Relaxed structures from a DFT study of Al on Mo's site in Mo (Im-3m)

They can include metastable forms and reference structures, such as a clean host or a free molecule. Learned potentials proposed many of the starting structures, and made any amorphous part.

A periodic cell (AlMo215), relaxed in r2SCAN:
216
Lattice="-9.4532 9.4532 9.4532 9.4532 -9.4532 9.4532 9.4532 9.4532 -9.4532" pbc="T T T"
Mo 7.86 7.86 -7.86
Mo 6.303 6.303 -6.303
Mo 9.453 6.297 -6.297
Mo 6.297 9.453 -6.297
Mo 4.727 4.727 -4.727
Mo 7.879 4.73 -4.73
Mo 11.027 4.73 -4.73
Mo 4.73 7.879 -4.73
Mo 7.879 7.879 -4.723
Mo 4.73 11.027 -4.73
Mo 9.453 3.15 -3.15
Mo 6.303 6.303 -3.155
Mo 9.453 6.303 -3.151
Mo 3.15 9.453 -3.15
Mo 6.303 9.453 -3.151
Mo 3.15 3.15 -3.15
Mo 6.298 3.15 -3.15
Mo 12.608 3.15 -3.15
Mo 3.15 6.298 -3.15
Mo 3.15 12.608 -3.15
Mo 1.594 1.594 -1.594
Mo 4.73 1.574 -1.574
Mo 7.878 1.575 -1.575
Mo 11.029 1.575 -1.575
Mo 14.176 1.574 -1.574
Mo 1.574 4.73 -1.574
Mo 4.724 4.724 -1.574
Mo 7.877 4.727 -1.576
Mo 11.029 4.727 -1.576
Mo 1.575 7.878 -1.575
Mo 4.727 7.877 -1.576
Mo 7.878 7.878 -1.575
Mo 1.575 11.029 -1.575
Mo 4.727 11.029 -1.576
Mo 1.574 14.176 -1.574
Al 0 0 0
Mo 3.107 0 0
Mo 6.288 0 0
Mo 9.453 0 0
Mo 12.618 0 0
Mo 15.8 0 0
Mo 0 3.107 0
Mo 3.156 3.156 0
Mo 6.303 3.15 0
Mo 9.453 3.151 0
Mo 12.604 3.15 0
Mo 0 6.288 0
Mo 3.15 6.303 0
Mo 6.303 6.303 0
Mo 9.453 6.302 0
Mo 0 9.453 0
Mo 3.151 9.453 0
Mo 6.302 9.453 0
Mo 0 12.618 0
Mo 3.15 12.604 0
Mo 0 15.8 0
Mo 1.594 -1.594 1.594
Mo 4.73 -1.574 1.574
Mo 7.878 -1.575 1.575
Mo 11.029 -1.575 1.575
Mo 14.176 -1.574 1.574
Mo -1.594 1.594 1.594
Mo 1.594 1.594 1.594
Mo 4.73 1.574 1.574
Mo 7.878 1.575 1.575
Mo 11.029 1.575 1.575
Mo 14.176 1.574 1.574
Mo -1.574 4.73 1.574
Mo 1.574 4.73 1.574
Mo 4.724 4.724 1.574
Mo 7.877 4.727 1.576
Mo 11.029 4.727 1.576
Mo -1.575 7.878 1.575
Mo 1.575 7.878 1.575
Mo 4.727 7.877 1.576
Mo 7.878 7.878 1.575
Mo -1.575 11.029 1.575
Mo 1.575 11.029 1.575
Mo 4.727 11.029 1.576
Mo -1.574 14.176 1.574
Mo 1.574 14.176 1.574
Mo 3.15 -3.15 3.15
Mo 6.298 -3.15 3.15
Mo 12.608 -3.15 3.15
Mo 0 0 3.107
Mo -3.15 3.15 3.15
Mo 3.15 3.15 3.15
Mo 6.298 3.15 3.15
Mo 12.608 3.15 3.15
Mo -3.15 6.298 3.15
Mo 3.15 6.298 3.15
Mo -3.15 12.608 3.15
Mo 3.15 12.608 3.15
Mo 9.453 -3.15 3.15
Mo 3.156 0 3.156
Mo 6.303 0 3.15
Mo 9.453 0 3.151
Mo 12.604 0 3.15
Mo 0 3.156 3.156
Mo 9.453 3.15 3.15
Mo 0 6.303 3.15
Mo 6.303 6.303 3.155
Mo 9.453 6.303 3.151
Mo -3.15 9.453 3.15
Mo 0 9.453 3.151
Mo 3.15 9.453 3.15
Mo 6.303 9.453 3.151
Mo 0 12.604 3.15
Mo 4.727 -4.727 4.727
Mo 7.879 -4.73 4.73
Mo 11.027 -4.73 4.73
Mo 1.574 -1.574 4.73
Mo 4.724 -1.574 4.724
Mo 7.877 -1.576 4.727
Mo 11.029 -1.576 4.727
Mo -1.574 1.574 4.73
Mo 1.574 1.574 4.73
Mo 4.724 1.574 4.724
Mo 7.877 1.576 4.727
Mo 11.029 1.576 4.727
Mo -4.727 4.727 4.727
Mo -1.574 4.724 4.724
Mo 1.574 4.724 4.724
Mo 4.727 4.727 4.727
Mo 7.879 4.73 4.73
Mo 11.027 4.73 4.73
Mo -4.73 7.879 4.73
Mo -1.576 7.877 4.727
Mo 1.576 7.877 4.727
Mo 4.73 7.879 4.73
Mo 7.879 7.879 4.723
Mo -4.73 11.027 4.73
Mo -1.576 11.029 4.727
Mo 1.576 11.029 4.727
Mo 4.73 11.027 4.73
Mo 6.303 -6.303 6.303
Mo 9.453 -6.297 6.297
Mo 6.303 -3.155 6.303
Mo 9.453 -3.151 6.303
Mo 3.15 -3.15 6.298
Mo 0 0 6.288
Mo 3.15 0 6.303
Mo 6.303 0 6.303
Mo 9.453 0 6.302
Mo -3.15 3.15 6.298
Mo 3.15 3.15 6.298
Mo 0 3.15 6.303
Mo 6.303 3.155 6.303
Mo 9.453 3.151 6.303
Mo -6.303 6.303 6.303
Mo -3.155 6.303 6.303
Mo 0 6.303 6.303
Mo 3.155 6.303 6.303
Mo 6.303 6.303 6.303
Mo 9.453 6.297 6.297
Mo -6.297 9.453 6.297
Mo -3.151 9.453 6.303
Mo 0 9.453 6.302
Mo 3.151 9.453 6.303
Mo 6.297 9.453 6.297
Mo 7.86 -7.86 7.86
Mo 4.73 -4.73 7.879
Mo 7.879 -4.723 7.879
Mo 1.575 -1.575 7.878
Mo 4.727 -1.576 7.877
Mo 7.878 -1.575 7.878
Mo -1.575 1.575 7.878
Mo 1.575 1.575 7.878
Mo 4.727 1.576 7.877
Mo 7.878 1.575 7.878
Mo -4.73 4.73 7.879
Mo -1.576 4.727 7.877
Mo 1.576 4.727 7.877
Mo 4.73 4.73 7.879
Mo 7.879 4.723 7.879
Mo -7.86 7.86 7.86
Mo -4.723 7.879 7.879
Mo -1.575 7.878 7.878
Mo 1.575 7.878 7.878
Mo 4.723 7.879 7.879
Mo 7.86 7.86 7.86
Mo 6.297 -6.297 9.453
Mo 3.15 -3.15 9.453
Mo 6.303 -3.151 9.453
Mo 0 0 9.453
Mo 3.151 0 9.453
Mo 6.302 0 9.453
Mo -3.15 3.15 9.453
Mo 0 3.151 9.453
Mo 3.15 3.15 9.453
Mo 6.303 3.151 9.453
Mo -6.297 6.297 9.453
Mo -3.151 6.303 9.453
Mo 0 6.302 9.453
Mo 3.151 6.303 9.453
Mo 6.297 6.297 9.453
Mo 4.73 -4.73 11.027
Mo 1.575 -1.575 11.029
Mo 4.727 -1.576 11.029
Mo -1.575 1.575 11.029
Mo 1.575 1.575 11.029
Mo 4.727 1.576 11.029
Mo -4.73 4.73 11.027
Mo -1.576 4.727 11.029
Mo 1.576 4.727 11.029
Mo 4.73 4.73 11.027
Mo 3.15 -3.15 12.608
Mo 0 0 12.618
Mo 3.15 0 12.604
Mo -3.15 3.15 12.608
Mo 3.15 3.15 12.608
Mo 0 3.15 12.604
Mo 1.574 -1.574 14.176
Mo -1.574 1.574 14.176
Mo 1.574 1.574 14.176
Mo 0 0 15.8
